Relaxed point defects in KNaNb2Te4 (P-3m1)

Each is one defect in a periodic cell, named by the atoms that it adds and removes. Nearby atoms may have rearranged, and its site needn't be the most stable one. Unless it was free, the lattice is the bulk crystal's, which may come from another functional.

Nb in place of one Te atom (K7Na7Nb15Te27, charge -1, atomic moments summing to 1.3 μB), relaxed in r2SCAN+rVV10:
56
Lattice="7.646 6.6216 0 -1.9115 9.9324 0 0 0 16.7067" pbc="T T T"
K 1.945 9.892 0.015
K 3.835 13.193 0.001
K 1.914 3.332 0.072
K 7.609 6.632 0.061
K 5.799 9.92 0.095
Te 5.563 5.439 2.525
Te 1.848 5.692 2.517
Te 0.02 8.831 2.567
Te 1.936 12.079 2.579
Te 0.081 2.148 2.746
Te 3.892 8.858 2.684
Te 5.732 12.134 2.684
Nb 2.052 3.544 4.248
Nb 5.609 16.296 4.266
Nb 3.77 6.625 4.385
Nb -0.022 6.709 4.395
Nb 1.896 9.924 4.395
Nb 3.738 13.233 4.384
Nb 5.845 9.912 4.476
Nb 0.507 1.908 5.636
Te 1.76 12.139 6.149
Te 5.661 5.503 6.166
Te 1.843 5.574 6.173
Te 3.867 8.819 6.17
Te -0.074 8.939 6.172
Te 5.729 12.155 6.164
Na 5.935 9.843 8.192
Na -0.041 6.66 8.348
Na 1.913 9.937 8.337
Na 3.801 13.209 8.325
Na 1.862 3.333 8.384
Na 3.792 6.638 8.355
Na 7.59 6.655 8.376
Te -0.006 4.42 10.581
Te 3.819 4.41 10.581
Te 1.9 7.731 10.59
Te 5.728 7.732 10.583
Te 0.01 11.032 10.587
Te 3.836 11.025 10.57
Te 5.72 14.352 10.585
Nb -0.001 0.008 12.342
Nb 1.904 3.303 12.344
Nb -0.017 6.617 12.343
Nb 3.817 6.617 12.343
Nb 1.917 9.936 12.348
Nb 5.739 9.93 12.34
Nb 3.812 13.228 12.343
Te 0 4.414 14.104
Te 3.817 4.411 14.1
Te 1.897 7.726 14.088
Te 5.735 7.734 14.097
Te 0.003 11.036 14.113
Te 3.84 11.022 14.104
Te 5.718 14.36 14.09
K -0.082 6.643 16.684
K 3.793 6.684 16.68

Nb in place of one Te atom (K7Na7Nb15Te27, charge -3), relaxed in r2SCAN+rVV10:
56
Lattice="7.646 6.6216 0 -1.9115 9.9324 0 0 0 16.7067" pbc="T T T"
K 3.829 13.164 0.033
K 1.926 3.342 0.108
K 7.595 6.637 0.076
K 1.938 9.891 0.063
K 5.815 9.912 0.13
Te 5.543 5.439 2.482
Te 1.854 5.722 2.478
Te -0.022 8.837 2.562
Te 1.921 12.081 2.612
Te 0.095 2.144 2.74
Te 3.903 8.875 2.68
Te 5.743 12.114 2.691
Nb 2.006 3.614 4.24
Nb 5.537 16.306 4.259
Nb 3.771 6.629 4.37
Nb 0.01 6.729 4.371
Nb 1.887 9.884 4.401
Nb 3.745 13.266 4.367
Nb 5.886 9.864 4.485
Nb 0.669 1.833 5.589
Te 1.771 12.143 6.128
Te 5.749 12.146 6.136
Te 5.642 5.505 6.182
Te 1.847 5.602 6.178
Te 3.882 8.816 6.177
Te -0.113 8.938 6.177
Na 6.116 9.761 8.05
Na 1.83 3.303 8.333
Na -0.058 6.667 8.33
Na 7.579 6.738 8.33
Na 1.894 9.953 8.296
Na 3.803 13.185 8.286
Na 3.786 6.645 8.357
Te -0.012 4.423 10.581
Te 3.807 4.408 10.587
Te 1.888 7.74 10.61
Te 5.721 7.731 10.597
Te 0.01 11.029 10.591
Te 3.833 11.014 10.571
Te 5.701 14.353 10.592
Nb 5.747 9.94 12.349
Nb 0.009 0.02 12.356
Nb 1.892 3.297 12.355
Nb -0.032 6.614 12.366
Nb 3.801 6.613 12.37
Nb 1.919 9.95 12.382
Nb 3.798 13.205 12.356
Te 0 4.411 14.13
Te 3.811 4.403 14.115
Te 1.878 7.73 14.11
Te 5.733 7.738 14.107
Te -0.002 11.042 14.145
Te 3.847 11.012 14.134
Te 5.696 14.362 14.103
K -0.11 6.655 16.704
K 3.791 6.702 16.677

Nb in place of one Te atom (K7Na7Nb15Te27, charge -2, atomic moments summing to 0.8 μB), relaxed in r2SCAN+rVV10:
56
Lattice="7.646 6.6216 0 -1.9115 9.9324 0 0 0 16.7067" pbc="T T T"
K 1.942 9.885 0.022
K 3.832 13.196 0.008
K 1.912 3.337 0.081
K 7.609 6.634 0.068
K 5.8 9.917 0.108
Te 5.566 5.446 2.52
Te 1.847 5.716 2.495
Te 0.012 8.823 2.564
Te 1.937 12.073 2.565
Te 0.089 2.151 2.736
Te 3.89 8.865 2.676
Te 5.729 12.135 2.674
Nb 2.066 3.57 4.219
Nb 5.61 16.302 4.269
Nb 3.772 6.633 4.378
Nb -0.021 6.704 4.385
Nb 1.89 9.92 4.392
Nb 3.73 13.233 4.37
Nb 5.852 9.912 4.458
Nb 0.555 1.92 5.612
Te 1.754 12.145 6.14
Te 5.659 5.497 6.162
Te 1.845 5.573 6.168
Te 3.871 8.83 6.165
Te -0.075 8.927 6.181
Te 5.722 12.149 6.154
Na 6.036 9.791 8.13
Na -0.049 6.655 8.338
Na 7.6 6.746 8.342
Na 1.906 9.951 8.326
Na 3.796 13.205 8.318
Na 1.814 3.286 8.376
Na 3.793 6.639 8.35
Te -0.014 4.423 10.592
Te 3.81 4.409 10.588
Te 1.896 7.73 10.605
Te 5.722 7.725 10.598
Te 0.014 11.023 10.602
Te 3.834 11.018 10.577
Te 5.715 14.354 10.59
Nb 0.002 0.012 12.355
Nb 1.896 3.297 12.354
Nb -0.024 6.614 12.364
Nb 3.81 6.611 12.366
Nb 1.921 9.936 12.374
Nb 5.739 9.931 12.35
Nb 3.807 13.218 12.352
Te -0.003 4.406 14.121
Te 3.813 4.402 14.11
Te 1.888 7.722 14.108
Te 5.734 7.734 14.11
Te 0 11.036 14.134
Te 3.843 11.019 14.124
Te 5.706 14.362 14.1
K -0.096 6.646 16.685
K 3.799 6.683 16.679

Te in place of one K atom (K6Na7Nb14Te29, charge -1), loosely relaxed in r2SCAN+rVV10:
56
Lattice="7.646 6.6216 0 -1.9115 9.9324 0 0 0 16.7067" pbc="T T T"
K -0.012 6.664 0.012
K 3.784 13.135 0.022
Te 1.937 5.504 2.631
Te 3.808 8.842 2.646
Te 5.76 12.099 2.643
Te 0.011 2.159 2.705
Te 5.773 5.538 2.743
Te 1.908 12.124 2.666
Te 0.024 8.832 2.752
Nb 1.912 3.315 4.414
Nb 0.023 6.609 4.417
Nb 3.828 6.642 4.417
Nb 1.932 9.932 4.45
Nb 5.753 9.919 4.416
Nb 3.849 13.24 4.401
Nb -1.884 9.932 4.485
Te 0.013 2.227 6.202
Te 1.925 5.517 6.163
Te 5.727 5.507 6.191
Te 0.03 8.806 6.214
Te 3.845 8.829 6.183
Te 5.745 12.134 6.16
Te 1.926 12.156 6.166
Na 0.002 0.016 8.344
Na 1.928 3.348 8.333
Na -0.001 6.625 8.34
Na 3.813 6.631 8.334
Na 1.935 9.955 8.334
Na 5.736 9.979 8.34
Na 3.831 13.261 8.335
Te 3.831 4.447 10.519
Te -0.002 4.464 10.515
Te 1.908 7.761 10.515
Te 5.696 7.787 10.467
Te 0.034 11.095 10.473
Te 3.811 11.093 10.522
Te 5.731 14.365 10.505
Nb -0.004 0.084 12.18
Nb 1.906 3.354 12.259
Nb 0.017 6.664 12.284
Nb 3.812 6.65 12.258
Nb 1.914 9.964 12.269
Nb 5.712 9.984 12.252
Nb 3.805 13.279 12.302
Te 5.734 7.781 13.933
Te 5.74 14.489 13.915
Te -0.018 4.45 14.033
Te 3.791 4.441 14.048
Te 1.94 7.756 14.044
Te -0.022 11.083 13.956
Te 3.814 11.045 14.059
Te 5.532 15.834 16.628
K 1.776 3.112 16.701
K 4.049 6.579 16.689
K 5.828 9.67 16.703
K 1.59 9.886 16.7

Te in place of one K atom (K6Na7Nb14Te29, charge -3), relaxed in r2SCAN+rVV10:
56
Lattice="7.646 6.6216 0 -1.9115 9.9324 0 0 0 16.7067" pbc="T T T"
Te 1.91 5.512 2.625
Te 3.796 8.826 2.654
Te 5.733 12.109 2.658
Te 1.919 12.15 2.66
Te -0.006 2.196 2.759
Te 5.725 5.503 2.767
Te -0.007 8.823 2.762
Nb 1.914 3.328 4.446
Nb 0.011 6.599 4.441
Nb 3.794 6.622 4.448
Nb 7.638 6.616 4.498
Nb 1.916 9.933 4.454
Nb 5.722 9.927 4.454
Nb 3.823 13.221 4.458
Te 0.001 2.221 6.22
Te 1.905 5.51 6.199
Te 5.702 5.499 6.221
Te 0.011 8.803 6.219
Te 3.816 8.822 6.199
Te 1.903 12.135 6.196
Te 5.739 12.129 6.197
Na 1.916 3.316 8.346
Na 0 6.61 8.345
Na 3.813 6.622 8.345
Na 1.917 9.925 8.337
Na 5.733 9.936 8.338
Na 3.815 13.228 8.336
Na 5.732 16.549 8.337
Te -0.007 4.418 10.487
Te 3.826 4.409 10.486
Te 1.913 7.724 10.485
Te 5.72 7.741 10.464
Te 0.027 11.044 10.461
Te 3.825 11.033 10.483
Te 5.729 14.323 10.461
Nb 1.907 3.322 12.225
Nb 0.008 6.618 12.23
Nb 3.813 6.612 12.229
Nb -1.908 9.928 12.185
Nb 1.935 9.922 12.237
Nb 5.719 9.946 12.241
Nb 3.815 13.215 12.236
Te 5.736 7.722 13.921
Te 0.004 11.041 13.917
Te 5.734 14.346 13.924
Te -0.005 4.436 14.025
Te 3.811 4.394 14.023
Te 1.935 7.717 14.031
Te 3.82 11.032 14.06
K 1.749 3.07 16.692
K 4.099 6.591 16.69
K -0.126 6.873 16.693
K 5.856 9.664 16.699
K 1.632 9.946 16.699
K 3.98 13.467 16.699
Te 5.734 16.542 16.694

Te in place of one K atom (K6Na7Nb14Te29, charge -2, atomic moments summing to 0.7 μB), relaxed in r2SCAN+rVV10:
56
Lattice="7.646 6.6216 0 -1.9115 9.9324 0 0 0 16.7067" pbc="T T T"
Te 1.911 5.513 2.624
Te 3.802 8.827 2.654
Te 1.919 12.148 2.655
Te 5.738 12.114 2.655
Te -0.004 2.203 2.755
Te 5.734 5.509 2.753
Te 0.005 8.818 2.76
Nb 1.918 3.329 4.435
Nb 0.013 6.598 4.435
Nb 3.801 6.621 4.433
Nb 1.922 9.936 4.444
Nb 5.723 9.933 4.443
Nb 3.825 13.228 4.439
Nb -1.911 9.93 4.484
Te 0.002 2.222 6.209
Te 1.91 5.513 6.19
Te 5.709 5.503 6.206
Te 0.013 8.806 6.209
Te 3.819 8.819 6.189
Te 1.908 12.139 6.185
Te 5.737 12.132 6.187
Na 1.916 3.312 8.345
Na 0 6.609 8.345
Na 3.815 6.618 8.346
Na 1.916 9.926 8.337
Na 5.731 9.937 8.337
Na 3.815 13.232 8.337
Na 5.732 16.549 8.337
Te -0.006 4.412 10.497
Te 3.822 4.405 10.499
Te 1.911 7.725 10.495
Te 5.718 7.739 10.472
Te 0.019 11.038 10.476
Te 3.82 11.031 10.493
Te 5.727 14.322 10.472
Nb 1.905 3.315 12.244
Nb 0.006 6.612 12.241
Nb 3.809 6.609 12.239
Nb 5.717 9.946 12.248
Nb 3.812 13.214 12.248
Nb 5.728 16.545 12.199
Nb 1.929 9.924 12.25
Te 5.724 7.727 13.924
Te -0.005 11.034 13.93
Te 5.733 14.339 13.928
Te -0.008 4.43 14.029
Te 3.811 4.396 14.029
Te 1.928 7.718 14.03
Te 3.82 11.031 14.062
K 1.763 3.093 16.693
K 4.076 6.597 16.688
K -0.115 6.853 16.692
K 5.845 9.688 16.699
K 1.654 9.944 16.702
K 3.966 13.448 16.698
Te 5.733 16.544 16.695

Te in place of one Na atom (K7Na6Nb14Te29, charge +1), relaxed in r2SCAN+rVV10:
56
Lattice="7.646 6.6216 0 -1.9115 9.9324 0 0 0 16.7067" pbc="T T T"
K 1.929 3.319 0.011
K 5.716 9.92 -0.001
Te -0.032 2.275 2.547
Te 5.707 12.207 2.547
Te 1.863 5.583 2.591
Te 5.675 5.552 2.564
Te -0.026 8.871 2.586
Te 3.766 8.88 2.588
Te 1.898 12.189 2.589
Nb 1.901 3.39 4.312
Nb -0.075 6.659 4.345
Nb 3.768 6.686 4.336
Nb 7.598 6.68 4.279
Nb 5.676 10.026 4.293
Nb 3.839 13.281 4.334
Nb 1.865 10.017 4.353
Te -0.057 2.318 5.951
Te 5.67 5.576 6.014
Te 1.86 5.56 6.111
Te -0.048 8.895 6.054
Te 3.789 8.884 6.091
Te 1.896 12.219 6.111
Te 5.699 12.166 6.125
Na 1.809 3.147 8.326
Na 3.866 6.596 8.344
Na 5.792 9.835 8.33
Na 1.865 9.948 8.348
Na -0.053 6.712 8.357
Te 7.624 6.67 8.368
Na 3.924 13.391 8.367
Te 3.838 4.329 10.585
Te 0.035 4.381 10.569
Te 1.946 7.664 10.604
Te 3.875 10.989 10.585
Te 5.776 7.664 10.661
Te 0.072 10.976 10.687
Te 5.789 14.229 10.728
Nb 3.864 6.527 12.344
Nb 1.896 3.27 12.362
Nb 0.054 6.524 12.399
Nb -1.862 9.86 12.416
Nb 1.971 9.859 12.362
Nb 5.81 9.898 12.355
Nb 3.837 13.16 12.381
Te 0.03 4.345 14.15
Te 3.839 4.358 14.109
Te 1.965 7.665 14.109
Te 5.763 7.675 14.109
Te 0.06 10.995 14.13
Te 3.869 10.969 14.107
Te 5.766 14.27 14.147
K 0.018 6.627 16.698
K 3.825 6.625 16.702
K -1.911 9.928 16.701
K 1.91 9.924 16.701
K 3.806 13.231 16.687

Te in place of one Na atom (K7Na6Nb14Te29, charge -1), loosely relaxed in r2SCAN+rVV10:
56
Lattice="7.646 6.6216 0 -1.9115 9.9324 0 0 0 16.7067" pbc="T T T"
K -0.021 6.565 0.006
K 5.706 9.913 0.01
Te -0.034 2.185 2.511
Te 1.915 5.499 2.541
Te 5.68 5.467 2.52
Te 0.022 8.782 2.51
Te 3.772 8.787 2.546
Te 5.695 12.137 2.53
Te 1.909 12.095 2.554
Nb 5.644 9.94 4.249
Nb 5.717 16.456 4.205
Nb 1.928 3.305 4.266
Nb -0.014 6.578 4.261
Nb 3.823 6.601 4.306
Nb 1.893 9.904 4.311
Nb 3.805 13.231 4.303
Te -0.063 2.144 5.799
Te 1.892 5.523 6.045
Te -0.037 8.747 5.993
Te 5.763 5.508 6.057
Te 3.804 8.814 6.085
Te 1.901 12.143 6.067
Te 5.723 12.106 6.062
Na 2.085 3.68 8.349
Na -0.087 6.727 8.347
Na 3.961 6.66 8.342
Na 1.759 9.967 8.322
Na 3.877 13.274 8.338
Te 0.711 1.194 8.362
Na 5.859 9.796 8.369
Te -0.006 4.412 10.634
Te 1.899 7.679 10.617
Te 3.802 10.989 10.603
Te 5.715 14.352 10.642
Te 3.836 4.392 10.661
Te 5.682 7.656 10.701
Te -0.021 10.963 10.908
Nb 1.894 3.322 12.434
Nb -0.035 6.592 12.398
Nb 3.776 6.587 12.432
Nb 1.955 9.832 12.442
Nb 5.716 9.898 12.387
Nb 3.832 13.189 12.392
Nb 5.652 16.479 12.487
Te 3.833 11.001 14.144
Te -0.03 4.387 14.15
Te 3.835 4.374 14.154
Te 1.866 7.655 14.175
Te 5.677 7.717 14.182
Te 0 10.999 14.183
Te 5.71 14.272 14.178
K 1.902 3.288 16.701
K 3.796 6.588 16.7
K 1.917 9.901 16.686
K 3.784 13.192 16.7
K 5.708 16.504 16.701

Te in place of one Na atom (K7Na6Nb14Te29, charge -3), relaxed in r2SCAN+rVV10:
56
Lattice="7.646 6.6216 0 -1.9115 9.9324 0 0 0 16.7067" pbc="T T T"
K 0.015 0.018 0.002
K 1.932 3.316 0
K 1.914 9.918 0.011
K 3.815 13.218 0.002
Te -0.004 2.236 2.513
Te 1.858 5.513 2.51
Te 5.687 5.501 2.467
Te 0.015 8.807 2.513
Te 3.844 8.851 2.514
Te 1.875 12.135 2.513
Te 5.738 12.13 2.533
Nb 3.741 6.635 4.209
Nb 7.626 6.624 4.194
Nb 1.933 9.94 4.248
Nb 3.793 13.203 4.225
Nb 1.905 3.347 4.272
Nb -0.005 6.615 4.292
Nb 5.74 9.934 4.288
Te 5.644 5.492 5.833
Te 0.011 2.179 5.998
Te 0.004 8.86 5.957
Te 1.901 5.529 6.093
Te 3.804 8.811 6.058
Te 1.897 12.142 6.055
Te 5.706 12.134 6.064
Na -0.192 6.864 8.341
Na 5.824 9.721 8.337
Na 1.754 9.921 8.346
Te 5.307 16.092 8.349
Na 1.834 3.196 8.369
Na 4.069 6.581 8.368
Na 3.892 13.367 8.353
Te 1.919 7.708 10.63
Te 3.838 11.03 10.625
Te 0.001 4.427 10.657
Te 3.846 4.401 10.652
Te -0.011 11.028 10.708
Te 5.754 7.785 10.785
Te 5.788 14.297 10.835
Nb 1.924 3.309 12.434
Nb 3.828 6.626 12.433
Nb 1.93 9.922 12.42
Nb 0.053 6.583 12.496
Nb -1.883 9.932 12.513
Nb 5.731 9.978 12.477
Nb 3.83 13.21 12.459
Te 0.033 4.39 14.209
Te 3.836 4.42 14.17
Te 1.94 7.736 14.185
Te 5.724 7.743 14.211
Te 0.048 11.049 14.195
Te 3.807 11.032 14.194
Te 5.75 14.317 14.23
K 0.003 6.619 16.702
K 3.802 6.626 16.705
K 5.739 9.95 16.703

Te in place of one Nb atom (K7Na7Nb13Te29, charge +1), relaxed in r2SCAN+rVV10:
56
Lattice="7.646 6.6216 0 -1.9115 9.9324 0 0 0 16.7067" pbc="T T T"
K -1.901 9.93 0.065
Te 0.101 2.542 2.505
Te 5.528 5.283 2.544
Te 1.934 5.577 2.556
Te 0.063 8.776 2.621
Te 3.895 8.816 2.588
Te 1.835 12.017 2.621
Te 5.723 12.207 2.635
Nb 2.01 3.464 4.38
Nb 0.072 6.601 4.378
Nb 3.768 6.592 4.378
Te 6.8 7.147 4.351
Nb 1.993 9.828 4.378
Nb 5.759 10.019 4.375
Nb 3.688 13.109 4.381
Te 0.041 8.791 6.119
Te 1.838 12.021 6.142
Te 5.73 12.199 6.129
Te 0.098 2.499 6.24
Te 5.571 5.305 6.202
Te 1.932 5.575 6.208
Te 3.897 8.815 6.168
Na -1.876 9.923 8.29
Na 3.851 6.642 8.441
Na 0.014 6.658 8.393
Na 1.891 9.837 8.386
Na 5.741 9.965 8.429
Na 3.824 13.144 8.443
Na 2.005 3.342 8.477
Te 0.027 4.412 10.573
Te 3.866 4.409 10.585
Te 1.936 7.706 10.581
Te 5.783 7.715 10.559
Te 0.017 11.019 10.564
Te 3.833 11.007 10.578
Te 5.757 14.341 10.562
Nb 1.939 3.289 12.324
Nb 0.012 6.61 12.325
Nb 3.866 6.619 12.324
Nb -1.886 9.913 12.325
Nb 1.915 9.909 12.325
Nb 5.763 9.911 12.321
Nb 3.861 13.222 12.324
Te 0.028 4.405 14.067
Te 3.867 4.411 14.057
Te 1.934 7.704 14.066
Te 5.779 7.719 14.078
Te 0.015 11.019 14.083
Te 3.837 11.006 14.059
Te 5.757 14.342 14.086
K 2.011 3.336 16.596
K 3.845 6.645 16.622
K 5.739 9.961 16.633
K 3.823 13.147 16.62
K 0.002 6.608 16.665
K 1.913 9.866 16.664

Te in place of one Nb atom (K7Na7Nb13Te29, charge -1), relaxed in r2SCAN+rVV10:
56
Lattice="7.646 6.6216 0 -1.9115 9.9324 0 0 0 16.7067" pbc="T T T"
K 1.934 3.301 0.025
K 5.786 9.962 0.022
K 7.628 6.625 0.105
Te 5.418 5.456 2.5
Te 0.268 8.795 2.494
Te 0.007 2.249 2.599
Te 1.878 5.491 2.572
Te 3.924 8.842 2.605
Te 1.881 12.086 2.632
Te 5.723 12.18 2.618
Nb 1.945 3.373 4.375
Nb 0.089 6.622 4.375
Nb 3.636 6.653 4.376
Nb 2.051 9.889 4.378
Nb 5.753 9.993 4.373
Nb 3.737 13.216 4.378
Te 5.696 15.525 4.359
Te 0.009 2.229 6.138
Te 1.879 12.09 6.132
Te 5.728 12.178 6.138
Te 1.877 5.496 6.189
Te 3.922 8.842 6.159
Te 5.442 5.471 6.251
Te 0.243 8.802 6.258
Na 7.632 6.644 8.23
Na 1.871 3.292 8.319
Na 5.843 9.955 8.318
Na 3.801 13.221 8.348
Na -0.027 6.604 8.375
Na 3.73 6.697 8.421
Na 2.019 9.978 8.405
Te 0.018 4.433 10.588
Te 3.82 4.424 10.573
Te 1.901 7.75 10.592
Te 5.744 7.736 10.571
Te 0.002 11.048 10.567
Te 3.853 11.055 10.584
Te 5.73 14.378 10.564
Nb 0.004 0.015 12.334
Nb 1.921 3.312 12.337
Nb -0.018 6.64 12.336
Nb 3.827 6.631 12.335
Nb 5.758 9.935 12.335
Nb 1.914 9.96 12.333
Nb 3.828 13.267 12.332
Te 0.019 4.429 14.085
Te 3.828 4.429 14.09
Te 5.744 7.737 14.094
Te 1.9 7.75 14.073
Te 0.001 11.046 14.097
Te 3.851 11.054 14.075
Te 5.73 14.375 14.094
K -0.028 6.597 16.687
K 3.739 6.701 16.65
K 1.99 9.983 16.654
K 3.816 13.22 16.699

Te in place of one Nb atom (K7Na7Nb13Te29, charge -3), relaxed in r2SCAN+rVV10:
56
Lattice="7.646 6.6216 0 -1.9115 9.9324 0 0 0 16.7067" pbc="T T T"
K 3.681 6.766 0.002
K 3.81 13.255 0.017
K 1.944 3.287 0.06
K 5.798 9.976 0.069
K -1.91 9.922 0.181
Te 0.429 8.739 2.281
Te 5.426 5.493 2.478
Te 0.02 2.25 2.606
Te 1.898 5.483 2.559
Te 3.964 8.866 2.634
Te 1.901 12.1 2.639
Te 5.692 12.219 2.615
Nb 0.119 6.672 4.31
Te 5.718 15.343 4.327
Nb 1.958 3.381 4.377
Nb 3.636 6.642 4.382
Nb 2.055 9.899 4.357
Nb 5.781 10.033 4.381
Nb 3.684 13.292 4.417
Te 0.021 2.215 6.118
Te 3.927 8.861 6.14
Te 1.875 12.074 6.14
Te 5.735 12.225 6.145
Te 1.846 5.525 6.162
Te 0.238 8.817 6.247
Te 5.351 5.471 6.404
Na 7.608 6.628 8.153
Na 1.892 3.324 8.262
Na -0.027 6.63 8.338
Na 5.848 9.981 8.255
Na 3.792 13.205 8.33
Na 3.647 6.724 8.404
Na 2.015 9.974 8.372
Te 0.014 4.444 10.583
Te 3.805 4.435 10.575
Te 5.732 7.747 10.56
Te 1.889 7.773 10.609
Te -0.008 11.059 10.564
Te 3.851 11.066 10.583
Te 5.724 14.395 10.558
Nb 1.917 3.322 12.344
Nb -0.03 6.647 12.34
Nb 3.824 6.635 12.341
Nb 7.633 6.654 12.338
Nb 5.758 9.938 12.335
Nb 1.91 9.989 12.346
Nb 3.815 13.288 12.333
Te 0.013 4.428 14.09
Te 3.815 4.44 14.11
Te 5.731 7.746 14.111
Te 1.894 7.767 14.073
Te -0.015 11.058 14.111
Te 3.864 11.08 14.073
Te 5.719 14.389 14.101
K 2.072 10.059 16.637
K -0.034 6.554 16.682

Te in place of one Nb atom (K7Na7Nb13Te29, charge -2, atomic moments summing to 0.8 μB), relaxed in r2SCAN+rVV10:
56
Lattice="7.646 6.6216 0 -1.9115 9.9324 0 0 0 16.7067" pbc="T T T"
K 1.935 3.304 0.035
K 3.802 13.231 0.002
K 7.629 6.624 0.149
K 5.789 9.98 0.054
Te 0.317 8.8 2.436
Te 1.873 5.494 2.539
Te 5.396 5.468 2.454
Te 0.014 2.249 2.603
Te 3.943 8.846 2.625
Te 1.869 12.092 2.623
Te 5.715 12.232 2.604
Te 5.713 15.357 4.348
Nb 1.944 3.403 4.37
Nb 3.616 6.613 4.371
Nb 0.138 6.654 4.364
Nb 2.049 9.902 4.374
Nb 5.776 10.058 4.368
Nb 3.68 13.257 4.374
Te 0.014 2.229 6.12
Te 3.939 8.847 6.131
Te 1.867 12.096 6.135
Te 5.723 12.229 6.143
Te 1.868 5.502 6.209
Te 5.422 5.487 6.286
Te 0.28 8.807 6.293
Na 7.628 6.635 8.163
Na 1.866 3.294 8.302
Na 5.847 9.976 8.272
Na 3.786 13.231 8.33
Na -0.024 6.614 8.367
Na 3.705 6.718 8.397
Na 2.046 9.986 8.387
Te 0.011 4.441 10.587
Te 3.814 4.44 10.574
Te 5.741 7.747 10.564
Te 1.901 7.768 10.598
Te 0 11.059 10.566
Te 3.855 11.069 10.585
Te 5.725 14.395 10.563
Nb 0.001 0.031 12.336
Nb 1.918 3.324 12.34
Nb 3.825 6.647 12.339
Nb -0.022 6.651 12.336
Nb 5.755 9.941 12.336
Nb 1.913 9.979 12.337
Nb 3.823 13.283 12.333
Te 0.013 4.439 14.088
Te 3.824 4.445 14.094
Te 5.743 7.748 14.103
Te 1.895 7.767 14.072
Te -0.003 11.057 14.103
Te 3.854 11.07 14.076
Te 5.726 14.39 14.097
K -0.036 6.606 16.688
K 3.713 6.738 16.664
K 2.023 10.004 16.659

One K vacancy (K15Na16Nb32Te64, charge -1), relaxed in r2SCAN+rVV10:
127
Lattice="15.292 0 0 7.646 13.2432 0 0 0 16.7067" pbc="T T T"
K 3.648 -0.001 0.001
K 7.646 0 0
K 11.644 0 0
K 1.824 3.158 0
K 13.469 3.159 0
K 5.708 3.299 0.007
K 9.58 3.296 0.008
K 3.823 6.621 0
K 11.469 6.622 0
K 7.648 6.65 0.008
K 5.822 10.086 0
K 9.469 10.084 0
Te 3.815 2.205 2.637
Te 7.643 2.211 2.621
Te 11.473 2.202 2.637
Te 5.736 5.516 2.622
Te 9.553 5.516 2.621
Te 13.379 5.491 2.611
Te 17.2 5.494 2.61
Te 7.645 8.835 2.637
Te 11.446 8.842 2.61
Te 15.289 8.828 2.602
Te 19.134 8.841 2.611
Te 13.357 12.151 2.61
Te 17.224 12.15 2.61
Te 15.289 2.164 2.654
Te 9.52 12.161 2.654
Te 21.061 12.16 2.654
Nb 5.733 3.31 4.381
Nb 9.55 3.309 4.379
Nb 13.383 3.301 4.392
Nb 17.19 3.303 4.391
Nb 7.643 6.615 4.38
Nb 11.467 6.619 4.366
Nb 15.287 6.614 4.361
Nb 19.109 6.619 4.367
Nb 9.553 9.938 4.392
Nb 13.373 9.931 4.36
Nb 17.201 9.93 4.36
Nb 21.024 9.938 4.392
Nb 11.456 13.237 4.392
Nb 15.288 13.238 4.366
Nb 19.119 13.235 4.391
Nb 22.934 13.239 4.434
Te 3.825 2.212 6.145
Te 7.644 2.201 6.136
Te 11.46 2.208 6.145
Te 5.729 5.521 6.137
Te 9.562 5.519 6.136
Te 13.38 5.524 6.131
Te 17.199 5.526 6.131
Te 7.647 8.822 6.145
Te 11.476 8.826 6.131
Te 15.289 8.828 6.117
Te 19.106 8.826 6.131
Te 13.384 12.134 6.131
Te 17.196 12.133 6.131
Te 15.289 2.221 6.171
Te 9.569 12.133 6.171
Te 21.012 12.131 6.171
Na 15.291 6.631 8.348
Na 13.388 9.929 8.348
Na 17.196 9.928 8.348
Na 0 0.001 8.354
Na 3.833 0.005 8.353
Na 7.645 0.001 8.354
Na 5.741 3.315 8.359
Na 9.549 3.315 8.359
Na 13.37 3.317 8.353
Na 17.204 3.322 8.354
Na 3.822 6.622 8.354
Na 7.647 6.613 8.359
Na 11.469 6.622 8.354
Na 5.733 9.922 8.353
Na 9.567 9.926 8.354
Na 19.105 13.239 8.354
Te 1.925 1.113 10.536
Te 13.369 1.111 10.536
Te 7.648 11.023 10.536
Te 5.741 1.111 10.577
Te 9.554 1.11 10.576
Te 3.831 4.418 10.576
Te 7.647 4.416 10.59
Te 11.461 4.417 10.576
Te 15.29 4.422 10.562
Te 5.739 7.718 10.576
Te 9.557 7.719 10.576
Te 13.376 7.724 10.571
Te 17.209 7.723 10.571
Te 11.478 11.037 10.562
Te 15.293 11.042 10.571
Te 19.112 11.031 10.562
Nb 0.004 0.004 12.274
Nb 3.818 0.009 12.316
Nb 7.65 0.006 12.341
Nb 11.481 0.006 12.315
Nb 1.913 3.306 12.315
Nb 5.736 3.314 12.347
Nb 9.564 3.313 12.347
Nb 13.384 3.305 12.315
Nb 3.829 6.625 12.341
Nb 7.65 6.629 12.347
Nb 11.471 6.624 12.342
Nb 15.295 6.629 12.326
Nb 5.747 9.941 12.316
Nb 9.555 9.943 12.315
Nb 13.387 9.935 12.327
Nb 17.204 9.934 12.326
Te 1.877 1.084 14.054
Te 5.714 1.094 14.097
Te 9.582 1.092 14.097
Te 13.417 1.083 14.053
Te 3.802 4.402 14.096
Te 7.648 4.416 14.105
Te 11.491 4.401 14.098
Te 15.292 4.409 14.07
Te 13.385 7.728 14.086
Te 17.201 7.727 14.086
Te 5.738 7.75 14.097
Te 9.558 7.752 14.096
Te 11.465 11.041 14.07
Te 15.294 11.033 14.086
Te 19.122 11.038 14.069
Te 7.648 11.079 14.053
K 15.29 6.594 16.7
K 13.357 9.948 16.7
K 17.228 9.945 16.7
